Relaxed structures from a DFT study of a single Co adatom on monolayer 1T-HfS2

They can include metastable forms and reference structures, such as a clean host or a free molecule. Learned potentials proposed many of the starting structures, and made any amorphous part.

A clean slab (16 Hf and 32 S atoms), relaxed in r2SCAN+rVV10:
48
Lattice="14.534 0 0 7.267 12.5868 0 0 0 18.4" pbc="T T F"
S 3.634 2.098 2
S 7.267 2.098 2
S 10.9 2.098 2
S 14.534 2.098 2
S 5.45 5.245 2
S 9.084 5.245 2
S 12.717 5.245 2
S 16.351 5.245 2
S 7.267 8.391 2
S 10.9 8.391 2
S 14.534 8.391 2
S 18.168 8.391 2
S 9.084 11.538 2
S 12.717 11.538 2
S 16.351 11.538 2
S 19.984 11.538 2
Hf 0 0 3.437
Hf 3.634 0 3.437
Hf 7.267 0 3.437
Hf 10.9 0 3.437
Hf 1.817 3.147 3.437
Hf 5.45 3.147 3.437
Hf 9.084 3.147 3.437
Hf 12.717 3.147 3.437
Hf 3.634 6.293 3.437
Hf 7.267 6.293 3.437
Hf 10.9 6.293 3.437
Hf 14.534 6.293 3.437
Hf 5.45 9.44 3.437
Hf 9.084 9.44 3.437
Hf 12.717 9.44 3.437
Hf 16.351 9.44 3.437
S 1.817 1.049 4.874
S 5.45 1.049 4.874
S 9.084 1.049 4.874
S 12.717 1.049 4.874
S 3.634 4.196 4.874
S 7.267 4.196 4.874
S 10.9 4.196 4.874
S 14.534 4.196 4.874
S 5.45 7.342 4.874
S 9.084 7.342 4.874
S 12.717 7.342 4.874
S 16.351 7.342 4.874
S 7.267 10.489 4.874
S 10.9 10.489 4.874
S 14.534 10.489 4.874
S 18.168 10.489 4.874

A clean slab (16 Hf and 32 S atoms), relaxed in rev-vdW-DF2:
48
Lattice="14.5171 0 0 7.2586 12.5722 0 0 0 18.3787" pbc="T T F"
S 3.629 2.095 1.983
S 7.258 2.095 1.983
S 10.888 2.095 1.983
S 14.517 2.095 1.983
S 5.444 5.238 1.983
S 9.073 5.238 1.983
S 12.702 5.238 1.983
S 16.332 5.238 1.983
S 7.259 8.382 1.983
S 10.888 8.382 1.983
S 14.517 8.382 1.983
S 18.146 8.382 1.983
S 9.073 11.524 1.983
S 12.703 11.524 1.983
S 16.332 11.524 1.983
S 19.961 11.524 1.983
Hf 0 0 3.433
Hf 3.629 0 3.433
Hf 7.258 0 3.433
Hf 10.888 0 3.433
Hf 1.815 3.143 3.433
Hf 5.444 3.143 3.433
Hf 9.073 3.143 3.433
Hf 12.703 3.143 3.433
Hf 3.629 6.286 3.433
Hf 7.258 6.286 3.433
Hf 10.888 6.286 3.433
Hf 14.517 6.286 3.433
Hf 5.444 9.429 3.433
Hf 9.073 9.429 3.433
Hf 12.703 9.429 3.433
Hf 16.332 9.429 3.433
S 1.815 1.048 4.883
S 5.444 1.048 4.883
S 9.073 1.048 4.883
S 12.702 1.048 4.883
S 3.629 4.191 4.883
S 7.258 4.191 4.883
S 10.888 4.191 4.883
S 14.517 4.191 4.883
S 5.444 7.334 4.883
S 9.073 7.334 4.883
S 12.702 7.334 4.883
S 16.332 7.334 4.883
S 7.258 10.477 4.883
S 10.888 10.477 4.883
S 14.517 10.477 4.883
S 18.146 10.477 4.883

A clean slab (16 Hf and 32 S atoms), relaxed in PBEsol:
48
Lattice="14.3895 0 0 7.1948 12.4617 0 0 0 18.2171" pbc="T T F"
S 3.597 2.077 1.957
S 7.195 2.077 1.957
S 10.792 2.077 1.957
S 14.389 2.077 1.957
S 5.396 5.192 1.957
S 8.993 5.192 1.957
S 12.591 5.192 1.957
S 16.188 5.192 1.957
S 7.195 8.308 1.957
S 10.792 8.308 1.957
S 14.389 8.308 1.957
S 17.987 8.308 1.957
S 8.993 11.423 1.957
S 12.591 11.423 1.957
S 16.188 11.423 1.957
S 19.786 11.423 1.957
Hf 0 0 3.403
Hf 3.597 0 3.403
Hf 7.195 0 3.403
Hf 10.792 0 3.403
Hf 1.799 3.115 3.403
Hf 5.396 3.115 3.403
Hf 8.993 3.115 3.403
Hf 12.591 3.115 3.403
Hf 3.597 6.231 3.403
Hf 7.195 6.231 3.403
Hf 10.792 6.231 3.403
Hf 14.39 6.231 3.403
Hf 5.396 9.346 3.403
Hf 8.993 9.346 3.403
Hf 12.591 9.346 3.403
Hf 16.188 9.346 3.403
S 1.799 1.038 4.848
S 5.396 1.038 4.848
S 8.993 1.038 4.848
S 12.591 1.038 4.848
S 3.597 4.154 4.848
S 7.195 4.154 4.848
S 10.792 4.154 4.848
S 14.39 4.154 4.848
S 5.396 7.269 4.848
S 8.993 7.269 4.848
S 12.591 7.269 4.848
S 16.188 7.269 4.848
S 7.195 10.385 4.848
S 10.792 10.385 4.848
S 14.39 10.385 4.848
S 17.987 10.385 4.848
